Relaxed surfaces of Rh5In6 (Immm)

Miller indices refer to the conventional cell with roughly a = 4.6 Å, b = 6.3 Å, c = 13.8 Å. A slab's termination, or an adsorbate's site, needn't be the most stable one. Unless it was free, the lattice is the bulk crystal's, which may come from another functional.

A (001) slab (12 In and 10 Rh atoms), relaxed in RPBE:
22
Lattice="4.6308 0 0 0 6.3725 0 0 0 26.0249" pbc="T T F"
In 2.315 1.592 7.03
In 2.315 4.781 7.03
Rh 0 0 7.291
Rh 0 3.186 7.419
In 0 1.53 9.531
In 0 4.843 9.531
Rh 2.315 3.186 9.587
In 2.315 1.564 11.825
Rh 0 3.186 11.796
In 2.315 4.808 11.825
Rh 0 0 11.872
Rh 2.315 0 14.229
In 0 1.622 14.2
Rh 2.315 3.186 14.153
In 0 4.75 14.2
Rh 0 0 16.438
In 2.315 1.657 16.494
In 2.315 4.716 16.494
Rh 2.315 0 18.606
Rh 2.315 3.186 18.734
In 0 1.595 18.995
In 0 4.778 18.995

A (001) slab with O added as an adsorbate (24 In, 1 O and 20 Rh atoms), relaxed in RPBE with the first 30 atoms held:
45
Lattice="4.6308 6.3725 0 -4.6308 6.3725 0 0 0 26.0249" pbc="T T F"
In -2.315 4.781 5.78
In 2.315 4.781 5.78
In -2.315 7.964 5.78
In 2.315 7.964 5.78
Rh 0 0 6.041
Rh 0 6.373 6.041
Rh 0 3.186 6.169
Rh 0 9.559 6.169
In 0 1.53 8.281
Rh -2.315 3.186 8.337
Rh 2.315 3.186 8.337
In 0 4.843 8.281
In 0 7.902 8.281
In 0 11.216 8.281
Rh 0 3.186 10.546
Rh 0 9.559 10.546
Rh 0 0 10.622
In -2.315 4.808 10.575
In 2.315 4.808 10.575
Rh 0 6.373 10.622
In -2.315 7.937 10.575
In 2.315 7.937 10.575
In 0 1.622 12.95
Rh -2.315 3.186 12.903
Rh 2.315 3.186 12.903
In 0 4.75 12.95
In 0 7.995 12.95
In 0 11.123 12.95
Rh -2.315 6.373 12.979
Rh 2.315 6.373 12.979
In -2.321 4.733 15.249
In 2.292 4.71 15.23
Rh -0.015 6.373 15.235
Rh 4.628 6.373 15.19
In -2.321 8.012 15.249
In 2.292 8.035 15.23
Rh 2.307 6.373 17.319
Rh -2.53 6.373 17.392
Rh 2.255 3.174 17.457
Rh 2.255 9.571 17.457
In -0.088 1.616 17.721
In -0.088 11.129 17.721
In -0.002 4.767 17.824
In -0.002 7.978 17.824
O -0.994 6.373 18.878

A (001) slab with O added as an adsorbate (24 In, 1 O and 20 Rh atoms), relaxed in RPBE with the first 30 atoms held:
45
Lattice="4.6308 6.3725 0 -4.6308 6.3725 0 0 0 26.0249" pbc="T T F"
In -2.315 4.781 5.78
In 2.315 4.781 5.78
In -2.315 7.964 5.78
In 2.315 7.964 5.78
Rh 0 0 6.041
Rh 0 6.373 6.041
Rh 0 3.186 6.169
Rh 0 9.559 6.169
In 0 1.53 8.281
Rh -2.315 3.186 8.337
Rh 2.315 3.186 8.337
In 0 4.843 8.281
In 0 7.902 8.281
In 0 11.216 8.281
Rh 0 3.186 10.546
Rh 0 9.559 10.546
Rh 0 0 10.622
In -2.315 4.808 10.575
In 2.315 4.808 10.575
Rh 0 6.373 10.622
In -2.315 7.937 10.575
In 2.315 7.937 10.575
In 0 1.622 12.95
Rh -2.315 3.186 12.903
Rh 2.315 3.186 12.903
In 0 4.75 12.95
In 0 7.995 12.95
In 0 11.123 12.95
Rh -2.315 6.373 12.979
Rh 2.315 6.373 12.979
In 2.3 4.666 15.223
In -2.321 4.762 15.249
Rh 0.006 6.4 15.214
Rh 4.608 6.358 15.189
In -2.304 8.027 15.228
In 2.304 8.044 15.248
Rh 2.298 6.267 17.32
Rh -2.538 6.489 17.404
Rh -2.289 3.298 17.5
Rh -2.328 9.445 17.571
In -0.173 1.599 17.707
In 0.007 4.773 17.677
In -0.049 11.117 17.739
In 0.31 7.954 18.018
O -1.68 7.845 18.764

A (001) slab with O2H added as an adsorbate (1 H, 24 In, 2 O and 20 Rh atoms), relaxed in RPBE with the first 30 atoms held:
47
Lattice="4.6308 6.3725 0 -4.6308 6.3725 0 0 0 26.0249" pbc="T T F"
In -2.315 4.781 5.78
In 2.315 4.781 5.78
In -2.315 7.964 5.78
In 2.315 7.964 5.78
Rh 0 0 6.041
Rh 0 6.373 6.041
Rh 0 3.186 6.169
Rh 0 9.559 6.169
In 0 1.53 8.281
Rh -2.315 3.186 8.337
Rh 2.315 3.186 8.337
In 0 4.843 8.281
In 0 7.902 8.281
In 0 11.216 8.281
Rh 0 3.186 10.546
Rh 0 9.559 10.546
Rh 0 0 10.622
In -2.315 4.808 10.575
In 2.315 4.808 10.575
Rh 0 6.373 10.622
In -2.315 7.937 10.575
In 2.315 7.937 10.575
In 0 1.622 12.95
Rh -2.315 3.186 12.903
Rh 2.315 3.186 12.903
In 0 4.75 12.95
In 0 7.995 12.95
In 0 11.123 12.95
Rh -2.315 6.373 12.979
Rh 2.315 6.373 12.979
In -2.331 4.733 15.247
In 2.319 4.707 15.225
Rh -4.627 6.371 15.199
Rh -0.014 6.373 15.23
In -2.324 8.01 15.247
In 2.315 8.035 15.23
Rh 2.238 6.367 17.324
Rh -2.522 6.372 17.405
Rh 2.274 3.164 17.456
Rh 2.274 9.578 17.466
In -0.105 1.593 17.745
In -0.018 4.728 17.69
In -0.015 8.005 17.732
In -0.101 11.145 17.743
O -1.058 6.415 19.119
O -1.556 6.668 20.513
H -1.872 5.772 20.742

A (001) slab with O2H added as an adsorbate (1 H, 24 In, 2 O and 20 Rh atoms), relaxed in RPBE with the first 30 atoms held:
47
Lattice="4.6308 6.3725 0 -4.6308 6.3725 0 0 0 26.0249" pbc="T T F"
In -2.315 4.781 5.78
In 2.315 4.781 5.78
In -2.315 7.964 5.78
In 2.315 7.964 5.78
Rh 0 0 6.041
Rh 0 6.373 6.041
Rh 0 3.186 6.169
Rh 0 9.559 6.169
In 0 1.53 8.281
Rh -2.315 3.186 8.337
Rh 2.315 3.186 8.337
In 0 4.843 8.281
In 0 7.902 8.281
In 0 11.216 8.281
Rh 0 3.186 10.546
Rh 0 9.559 10.546
Rh 0 0 10.622
In -2.315 4.808 10.575
In 2.315 4.808 10.575
Rh 0 6.373 10.622
In -2.315 7.937 10.575
In 2.315 7.937 10.575
In 0 1.622 12.95
Rh -2.315 3.186 12.903
Rh 2.315 3.186 12.903
In 0 4.75 12.95
In 0 7.995 12.95
In 0 11.123 12.95
Rh -2.315 6.373 12.979
Rh 2.315 6.373 12.979
Rh 0 -0.001 15.177
In 2.301 4.694 15.224
Rh -0.014 6.371 15.243
In 2.3 8.051 15.223
In -2.324 4.745 15.254
In -2.323 7.998 15.254
Rh 2.279 6.377 17.287
Rh -2.608 6.368 17.422
Rh 2.256 3.143 17.464
Rh 2.251 9.599 17.473
In -0.139 1.631 17.732
In -0.017 4.779 17.746
In -0.14 11.111 17.721
In -0.021 7.957 17.783
O -0.396 6.349 19.5
O -1.9 6.41 19.637
H -2.078 5.527 20.018

A (001) slab with O2H added as an adsorbate (1 H, 24 In, 2 O and 20 Rh atoms), relaxed in RPBE with the first 30 atoms held:
47
Lattice="4.6308 6.3725 0 -4.6308 6.3725 0 0 0 26.0249" pbc="T T F"
In -2.315 4.781 5.78
In 2.315 4.781 5.78
In -2.315 7.964 5.78
In 2.315 7.964 5.78
Rh 0 0 6.041
Rh 0 6.373 6.041
Rh 0 3.186 6.169
Rh 0 9.559 6.169
In 0 1.53 8.281
Rh -2.315 3.186 8.337
Rh 2.315 3.186 8.337
In 0 4.843 8.281
In 0 7.902 8.281
In 0 11.216 8.281
Rh 0 3.186 10.546
Rh 0 9.559 10.546
Rh 0 0 10.622
In -2.315 4.808 10.575
In 2.315 4.808 10.575
Rh 0 6.373 10.622
In -2.315 7.937 10.575
In 2.315 7.937 10.575
In 0 1.622 12.95
Rh -2.315 3.186 12.903
Rh 2.315 3.186 12.903
In 0 4.75 12.95
In 0 7.995 12.95
In 0 11.123 12.95
Rh -2.315 6.373 12.979
Rh 2.315 6.373 12.979
Rh -0.001 0.003 15.196
In -2.324 4.744 15.248
In 2.308 4.703 15.229
Rh -0.013 6.368 15.222
In 2.312 8.043 15.222
In -2.34 8 15.258
Rh 2.207 6.382 17.316
Rh -2.554 6.352 17.44
Rh 2.243 9.589 17.447
Rh 2.239 3.158 17.474
In -0.131 1.601 17.743
In -0.046 8.015 17.686
In -0.147 11.149 17.731
In -0.032 4.766 17.766
O -1.471 5.859 19.272
O -0.796 7.048 19.955
H -1.597 7.548 20.218

A (001) slab with C added as an adsorbate (1 C, 24 In and 20 Rh atoms), relaxed in RPBE with the first 30 atoms held:
45
Lattice="4.6308 6.3725 0 -4.6308 6.3725 0 0 0 26.0249" pbc="T T F"
In -2.315 4.781 5.78
In 2.315 4.781 5.78
In -2.315 7.964 5.78
In 2.315 7.964 5.78
Rh 0 0 6.041
Rh 0 6.373 6.041
Rh 0 3.186 6.169
Rh 0 9.559 6.169
In 0 1.53 8.281
Rh -2.315 3.186 8.337
Rh 2.315 3.186 8.337
In 0 4.843 8.281
In 0 7.902 8.281
In 0 11.216 8.281
Rh 0 3.186 10.546
Rh 0 9.559 10.546
Rh 0 0 10.622
In -2.315 4.808 10.575
In 2.315 4.808 10.575
Rh 0 6.373 10.622
In -2.315 7.937 10.575
In 2.315 7.937 10.575
In 0 1.622 12.95
Rh -2.315 3.186 12.903
Rh 2.315 3.186 12.903
In 0 4.75 12.95
In 0 7.995 12.95
In 0 11.123 12.95
Rh -2.315 6.373 12.979
Rh 2.315 6.373 12.979
In -2.315 4.709 15.219
In 2.315 4.686 15.223
Rh -4.6 6.381 15.234
Rh -0.031 6.381 15.234
In -2.315 8.037 15.233
In 2.315 8.037 15.236
Rh 2.315 6.292 17.315
Rh -2.315 3.362 17.536
Rh -2.315 6.434 17.505
In -0.216 1.622 17.711
In 0.216 7.994 17.711
Rh -2.315 9.345 17.725
In 0.045 4.78 17.768
In -0.045 11.153 17.768
C -2.315 7.801 18.736

A (001) slab with CH3 added as an adsorbate (1 C, 3 H, 24 In and 20 Rh atoms), relaxed in RPBE with the first 30 atoms held:
48
Lattice="4.6308 6.3725 0 -4.6308 6.3725 0 0 0 26.0249" pbc="T T F"
In -2.315 4.781 5.78
In 2.315 4.781 5.78
In -2.315 7.964 5.78
In 2.315 7.964 5.78
Rh 0 0 6.041
Rh 0 6.373 6.041
Rh 0 3.186 6.169
Rh 0 9.559 6.169
In 0 1.53 8.281
Rh -2.315 3.186 8.337
Rh 2.315 3.186 8.337
In 0 4.843 8.281
In 0 7.902 8.281
In 0 11.216 8.281
Rh 0 3.186 10.546
Rh 0 9.559 10.546
Rh 0 0 10.622
In -2.315 4.808 10.575
In 2.315 4.808 10.575
Rh 0 6.373 10.622
In -2.315 7.937 10.575
In 2.315 7.937 10.575
In 0 1.622 12.95
Rh -2.315 3.186 12.903
Rh 2.315 3.186 12.903
In 0 4.75 12.95
In 0 7.995 12.95
In 0 11.123 12.95
Rh -2.315 6.373 12.979
Rh 2.315 6.373 12.979
In 2.317 4.699 15.232
Rh -4.613 6.373 15.179
Rh -0.015 6.373 15.175
In 2.317 8.046 15.232
In -2.319 4.745 15.279
In -2.319 8 15.279
Rh 2.296 6.373 17.318
Rh 2.302 3.181 17.491
Rh 2.302 9.564 17.491
Rh -2.333 6.373 17.574
In -0.034 1.591 17.707
In 0.004 4.772 17.688
In 0.004 7.973 17.688
In -0.034 11.154 17.707
C -2.194 6.373 19.759
H -1.155 6.373 20.115
H -2.685 5.477 20.155
H -2.685 7.268 20.155

A (001) slab with CH3 added as an adsorbate (1 C, 3 H, 24 In and 20 Rh atoms), relaxed in RPBE with the first 30 atoms held:
48
Lattice="4.6308 6.3725 0 -4.6308 6.3725 0 0 0 26.0249" pbc="T T F"
In -2.315 4.781 5.78
In 2.315 4.781 5.78
In -2.315 7.964 5.78
In 2.315 7.964 5.78
Rh 0 0 6.041
Rh 0 6.373 6.041
Rh 0 3.186 6.169
Rh 0 9.559 6.169
In 0 1.53 8.281
Rh -2.315 3.186 8.337
Rh 2.315 3.186 8.337
In 0 4.843 8.281
In 0 7.902 8.281
In 0 11.216 8.281
Rh 0 3.186 10.546
Rh 0 9.559 10.546
Rh 0 0 10.622
In -2.315 4.808 10.575
In 2.315 4.808 10.575
Rh 0 6.373 10.622
In -2.315 7.937 10.575
In 2.315 7.937 10.575
In 0 1.622 12.95
Rh -2.315 3.186 12.903
Rh 2.315 3.186 12.903
In 0 4.75 12.95
In 0 7.995 12.95
In 0 11.123 12.95
Rh -2.315 6.373 12.979
Rh 2.315 6.373 12.979
Rh 0 0.002 15.17
In -2.302 8.039 15.219
In 2.301 8.038 15.22
In -2.285 4.726 15.252
In 2.285 4.726 15.252
Rh 0 6.353 15.251
Rh -2.345 6.415 17.338
Rh 2.344 6.414 17.339
Rh -2.294 9.562 17.454
Rh 2.293 9.561 17.454
In -0.001 1.648 17.665
In -0.001 7.987 17.689
In -0.001 11.167 17.681
In 0.002 4.825 18.107
C -0.012 4.829 20.373
H 0.522 3.937 20.72
H -1.052 4.814 20.716
H 0.497 5.735 20.72
